Relaxed structures from a DFT study of tBuNH2 adsorbed on bare Rh(111)

They can include metastable forms and reference structures, such as a clean host or a free molecule. Learned potentials proposed many of the starting structures, and made any amorphous part.

A slab (C4H11NRh64), relaxed in r2SCAN+rVV10 with the first 32 atoms held:
80
Lattice="10.7142 0 0 -5.3571 9.2788 0 0 0 27" pbc="T T F"
Rh 0 1.546 5
Rh 2.679 1.546 5
Rh 5.357 1.546 5
Rh 8.036 1.546 5
Rh -1.339 3.866 5
Rh 1.339 3.866 5
Rh 4.018 3.866 5
Rh 6.696 3.866 5
Rh -2.679 6.186 5
Rh 0 6.186 5
Rh 2.679 6.186 5
Rh 5.357 6.186 5
Rh -4.018 8.506 5
Rh -1.339 8.506 5
Rh 1.339 8.506 5
Rh 4.018 8.506 5
Rh 1.339 0.773 7.187
Rh 4.018 0.773 7.187
Rh 6.696 0.773 7.187
Rh 9.375 0.773 7.187
Rh 0 3.093 7.187
Rh 2.679 3.093 7.187
Rh 5.357 3.093 7.187
Rh 8.036 3.093 7.187
Rh -1.339 5.413 7.187
Rh 1.339 5.413 7.187
Rh 4.018 5.413 7.187
Rh 6.696 5.413 7.187
Rh -2.679 7.732 7.187
Rh 0 7.732 7.187
Rh 2.679 7.732 7.187
Rh 5.357 7.732 7.187
Rh 2.674 0 9.331
Rh 8.029 0 9.334
Rh 10.709 0.003 9.334
Rh -1.342 2.325 9.333
Rh 1.332 2.328 9.338
Rh 4.012 2.323 9.335
Rh 6.691 2.323 9.336
Rh -2.68 4.644 9.333
Rh 2.669 4.645 9.337
Rh 5.351 4.643 9.335
Rh -4.02 6.963 9.331
Rh 4.007 6.961 9.338
Rh -0.005 9.278 9.333
Rh -0.007 4.655 9.358
Rh -1.337 6.958 9.355
Rh 1.322 6.957 9.359
Rh -0.011 1.546 11.489
Rh 2.671 1.547 11.489
Rh 5.349 1.553 11.492
Rh 8.027 1.551 11.494
Rh -1.361 3.861 11.481
Rh 1.338 3.852 11.492
Rh 4.018 3.866 11.489
Rh 6.687 3.87 11.492
Rh -2.707 6.188 11.482
Rh 2.69 6.194 11.49
Rh 5.352 6.191 11.489
Rh -4.029 8.511 11.491
Rh -1.356 8.529 11.483
Rh 1.333 8.527 11.482
Rh 4.012 8.515 11.489
Rh 0.002 6.185 11.631
H 1.383 4.025 13.767
H 2.542 6.194 13.799
N -0.226 6.301 13.757
H -1.151 5.888 13.886
H -0.35 7.304 13.9
H -0.146 3.774 14.637
C 0.824 4.275 14.684
C 2.025 6.476 14.73
H 1.921 7.564 14.737
C 0.679 5.779 14.836
H 1.39 3.865 15.523
H 2.669 6.18 15.561
C 0.014 6.111 16.175
H -0.963 5.628 16.254
H -0.122 7.189 16.287
H 0.633 5.759 17.002

A slab (C4H11NRh64), relaxed in r2SCAN+rVV10 with the first 32 atoms held:
80
Lattice="10.7142 0 0 -5.3571 9.2788 0 0 0 27" pbc="T T F"
Rh 0 1.546 5
Rh 2.679 1.546 5
Rh 5.357 1.546 5
Rh 8.036 1.546 5
Rh -1.339 3.866 5
Rh 1.339 3.866 5
Rh 4.018 3.866 5
Rh 6.696 3.866 5
Rh -2.679 6.186 5
Rh 0 6.186 5
Rh 2.679 6.186 5
Rh 5.357 6.186 5
Rh -4.018 8.506 5
Rh -1.339 8.506 5
Rh 1.339 8.506 5
Rh 4.018 8.506 5
Rh 1.339 0.773 7.187
Rh 4.018 0.773 7.187
Rh 6.696 0.773 7.187
Rh 9.375 0.773 7.187
Rh 0 3.093 7.187
Rh 2.679 3.093 7.187
Rh 5.357 3.093 7.187
Rh 8.036 3.093 7.187
Rh -1.339 5.413 7.187
Rh 1.339 5.413 7.187
Rh 4.018 5.413 7.187
Rh 6.696 5.413 7.187
Rh -2.679 7.732 7.187
Rh 0 7.732 7.187
Rh 2.679 7.732 7.187
Rh 5.357 7.732 7.187
Rh 2.676 -0.001 9.334
Rh 8.031 0 9.331
Rh 10.71 0.003 9.334
Rh -1.342 2.327 9.336
Rh 1.332 2.326 9.335
Rh 4.013 2.323 9.337
Rh 6.692 2.323 9.335
Rh -2.678 4.644 9.337
Rh 2.671 4.644 9.333
Rh 5.353 4.642 9.335
Rh -4.016 6.96 9.338
Rh 4.011 6.963 9.332
Rh -0.004 9.278 9.333
Rh -0.002 4.656 9.36
Rh -1.333 6.958 9.359
Rh 1.327 6.957 9.355
Rh -0.006 1.546 11.489
Rh 8.027 1.548 11.492
Rh 2.67 1.552 11.491
Rh 5.35 1.552 11.492
Rh -1.353 3.855 11.486
Rh 1.346 3.857 11.485
Rh 4.012 3.87 11.493
Rh 6.682 3.865 11.488
Rh -2.708 6.194 11.492
Rh 2.69 6.188 11.482
Rh 5.344 6.192 11.489
Rh -4.031 8.516 11.489
Rh -1.353 8.531 11.485
Rh 1.337 8.525 11.48
Rh 4.01 8.511 11.491
Rh -0.014 6.184 11.631
H -1.256 3.961 13.796
H -2.579 6.035 13.774
N 0.184 6.334 13.76
H 1.126 5.971 13.903
H 0.256 7.345 13.888
H 0.255 3.834 14.714
C -0.748 4.27 14.723
C -2.091 6.388 14.697
H -2.059 7.48 14.666
C -0.704 5.784 14.839
H -2.724 6.079 15.531
H -1.307 3.845 15.557
C -0.085 6.194 16.178
H 0.923 5.785 16.283
H -0.029 7.282 16.265
H -0.691 5.819 17.005

A slab (C4H11NRh64), relaxed in r2SCAN+rVV10 with the first 32 atoms held:
80
Lattice="10.7142 0 0 -5.3571 9.2788 0 0 0 27" pbc="T T F"
Rh 0 1.546 5
Rh 2.679 1.546 5
Rh 5.357 1.546 5
Rh 8.036 1.546 5
Rh -1.339 3.866 5
Rh 1.339 3.866 5
Rh 4.018 3.866 5
Rh 6.696 3.866 5
Rh -2.679 6.186 5
Rh 0 6.186 5
Rh 2.679 6.186 5
Rh 5.357 6.186 5
Rh -4.018 8.506 5
Rh -1.339 8.506 5
Rh 1.339 8.506 5
Rh 4.018 8.506 5
Rh 1.339 0.773 7.187
Rh 4.018 0.773 7.187
Rh 6.696 0.773 7.187
Rh 9.375 0.773 7.187
Rh 0 3.093 7.187
Rh 2.679 3.093 7.187
Rh 5.357 3.093 7.187
Rh 8.036 3.093 7.187
Rh -1.339 5.413 7.187
Rh 1.339 5.413 7.187
Rh 4.018 5.413 7.187
Rh 6.696 5.413 7.187
Rh -2.679 7.732 7.187
Rh 0 7.732 7.187
Rh 2.679 7.732 7.187
Rh 5.357 7.732 7.187
Rh 8.031 0.002 9.334
Rh 1.335 2.322 9.335
Rh 4.013 2.322 9.335
Rh 6.694 2.323 9.331
Rh 9.368 2.324 9.331
Rh -0.009 4.644 9.333
Rh 2.674 4.642 9.337
Rh 5.356 4.643 9.333
Rh 1.33 6.962 9.335
Rh 4.017 6.962 9.334
Rh -2.683 9.276 9.337
Rh -0.008 9.277 9.336
Rh 5.357 9.276 9.338
Rh -2.683 4.651 9.355
Rh -4.014 6.954 9.359
Rh -1.355 6.953 9.36
Rh -0.012 1.555 11.489
Rh 2.672 1.56 11.488
Rh 5.352 1.554 11.492
Rh 8.027 1.551 11.491
Rh -1.335 3.856 11.483
Rh 1.333 3.87 11.493
Rh 4.009 3.869 11.492
Rh 6.678 3.859 11.48
Rh 0.011 6.184 11.485
Rh 2.669 6.19 11.491
Rh 5.328 6.185 11.484
Rh -4.04 8.527 11.492
Rh -1.337 8.523 11.486
Rh 1.337 8.511 11.489
Rh 4.002 8.512 11.489
Rh -2.684 6.199 11.631
N -2.724 5.957 13.761
H -1.376 8.382 13.799
H -3.833 8.509 13.765
H -1.939 5.322 13.908
H 7.15 5.391 13.886
H 5.878 7.34 14.649
H -0.524 7.137 14.729
C -1.399 7.792 14.728
C -3.904 7.909 14.687
C -2.693 7.003 14.837
H -3.956 8.611 15.521
H -1.314 8.492 15.56
C -2.751 6.266 16.178
H -1.897 5.593 16.29
H 7.045 5.679 16.261
H -2.73 6.979 17.003

A slab (C4H11NRh64), relaxed in rev-vdW-DF2 with the first 32 atoms held:
80
Lattice="10.7806 0 0 -5.3903 9.3363 0 0 0 27.1674" pbc="T T F"
Rh 0 1.556 5.031
Rh 2.696 1.556 5.031
Rh 5.39 1.556 5.031
Rh 8.086 1.556 5.031
Rh -1.347 3.89 5.031
Rh 1.347 3.89 5.031
Rh 4.043 3.89 5.031
Rh 6.737 3.89 5.031
Rh -2.696 6.224 5.031
Rh 0 6.224 5.031
Rh 2.696 6.224 5.031
Rh 5.39 6.224 5.031
Rh -4.043 8.559 5.031
Rh -1.347 8.559 5.031
Rh 1.347 8.559 5.031
Rh 4.043 8.559 5.031
Rh 1.347 0.778 7.232
Rh 4.043 0.778 7.232
Rh 6.737 0.778 7.232
Rh 9.433 0.778 7.232
Rh 0 3.112 7.232
Rh 2.696 3.112 7.232
Rh 5.39 3.112 7.232
Rh 8.086 3.112 7.232
Rh -1.347 5.447 7.232
Rh 1.347 5.447 7.232
Rh 4.043 5.447 7.232
Rh 6.738 5.447 7.232
Rh -2.696 7.78 7.232
Rh 0 7.78 7.232
Rh 2.696 7.78 7.232
Rh 5.39 7.78 7.232
Rh 2.689 0.001 9.391
Rh 5.385 0 9.393
Rh 8.078 0 9.394
Rh 10.774 0.003 9.394
Rh -1.352 2.34 9.394
Rh 1.34 2.342 9.397
Rh 4.036 2.338 9.396
Rh 6.731 2.338 9.396
Rh -2.698 4.673 9.393
Rh -0.007 4.685 9.419
Rh 2.686 4.673 9.396
Rh 5.384 4.672 9.396
Rh -1.346 7.001 9.416
Rh 1.329 7 9.42
Rh 4.032 7.005 9.398
Rh 6.734 7.006 9.392
Rh -0.011 1.556 11.561
Rh 2.687 1.557 11.561
Rh 5.382 1.562 11.565
Rh 8.077 1.56 11.565
Rh -1.369 3.885 11.553
Rh 1.348 3.876 11.559
Rh 4.041 3.89 11.562
Rh 6.728 3.893 11.565
Rh -2.725 6.226 11.555
Rh 2.706 6.23 11.562
Rh 5.385 6.23 11.561
Rh -4.053 8.564 11.564
Rh -1.364 8.582 11.555
Rh 1.342 8.579 11.554
Rh 4.036 8.567 11.562
Rh 0.002 6.221 11.702
N -0.233 6.377 13.844
H 1.153 3.971 13.904
H 2.522 6.067 13.898
H -1.193 6.025 13.968
H -0.293 7.398 13.966
H -0.366 3.869 14.834
C 0.651 4.294 14.838
C 2.031 6.399 14.835
H 2.017 7.5 14.838
C 0.628 5.814 14.947
H 1.21 3.861 15.68
H 2.655 6.052 15.672
C -0.017 6.239 16.276
H -1.04 5.841 16.362
H -0.062 7.336 16.36
H 0.569 5.857 17.124

A slab (C4H11NRh64), relaxed in vdW-DF2 with the first 32 atoms held:
80
Lattice="11.1738 0 0 -5.5869 9.6768 0 0 0 28.1583" pbc="T T F"
Rh 0 1.612 5.215
Rh 2.794 1.612 5.215
Rh 5.587 1.612 5.215
Rh 8.381 1.612 5.215
Rh -1.396 4.032 5.215
Rh 1.396 4.032 5.215
Rh 4.19 4.032 5.215
Rh 6.983 4.032 5.215
Rh -2.794 6.451 5.215
Rh 0 6.451 5.215
Rh 2.794 6.451 5.215
Rh 5.587 6.451 5.215
Rh -4.19 8.871 5.215
Rh -1.396 8.871 5.215
Rh 1.396 8.871 5.215
Rh 4.19 8.871 5.215
Rh 1.396 0.806 7.495
Rh 4.19 0.806 7.495
Rh 6.983 0.806 7.495
Rh 9.777 0.806 7.495
Rh 0 3.226 7.495
Rh 2.794 3.226 7.495
Rh 5.587 3.226 7.495
Rh 8.381 3.226 7.495
Rh -1.396 5.645 7.495
Rh 1.396 5.645 7.495
Rh 4.19 5.645 7.495
Rh 6.983 5.645 7.495
Rh -2.794 8.064 7.495
Rh 0 8.064 7.495
Rh 2.794 8.064 7.495
Rh 5.587 8.064 7.495
Rh 2.788 0 9.729
Rh 8.372 -0.001 9.732
Rh 11.167 0.004 9.733
Rh -1.4 2.426 9.732
Rh 1.388 2.428 9.734
Rh 4.184 2.422 9.734
Rh 6.977 2.423 9.735
Rh -2.795 4.844 9.731
Rh 2.784 4.844 9.731
Rh 5.581 4.842 9.734
Rh -4.193 7.262 9.729
Rh 4.178 7.261 9.735
Rh -0.005 9.675 9.731
Rh -0.007 4.86 9.766
Rh -1.394 7.255 9.76
Rh 1.374 7.252 9.767
Rh -0.01 1.613 11.981
Rh 2.785 1.615 11.982
Rh 5.579 1.62 11.985
Rh 8.372 1.617 11.987
Rh -1.42 4.024 11.971
Rh 1.4 4.016 11.975
Rh 4.188 4.032 11.982
Rh 6.973 4.035 11.985
Rh -2.829 6.453 11.972
Rh 2.808 6.455 11.976
Rh 5.58 6.457 11.982
Rh -4.201 8.876 11.983
Rh -1.416 8.899 11.973
Rh 1.392 8.893 11.972
Rh 4.184 8.879 11.981
Rh 0.004 6.447 12.164
N -0.286 6.614 14.402
H -1.228 6.229 14.504
H -0.392 7.626 14.508
H 1.18 4.252 14.559
H 2.486 6.439 14.563
H -0.337 4.108 15.46
C 0.657 4.565 15.468
C 1.963 6.746 15.474
H 1.896 7.838 15.473
C 0.57 6.098 15.559
H 1.208 4.172 16.326
H 2.569 6.439 16.33
H -1.135 6.081 16.938
C -0.134 6.516 16.875
H -0.225 7.604 16.942
H 0.441 6.17 17.737
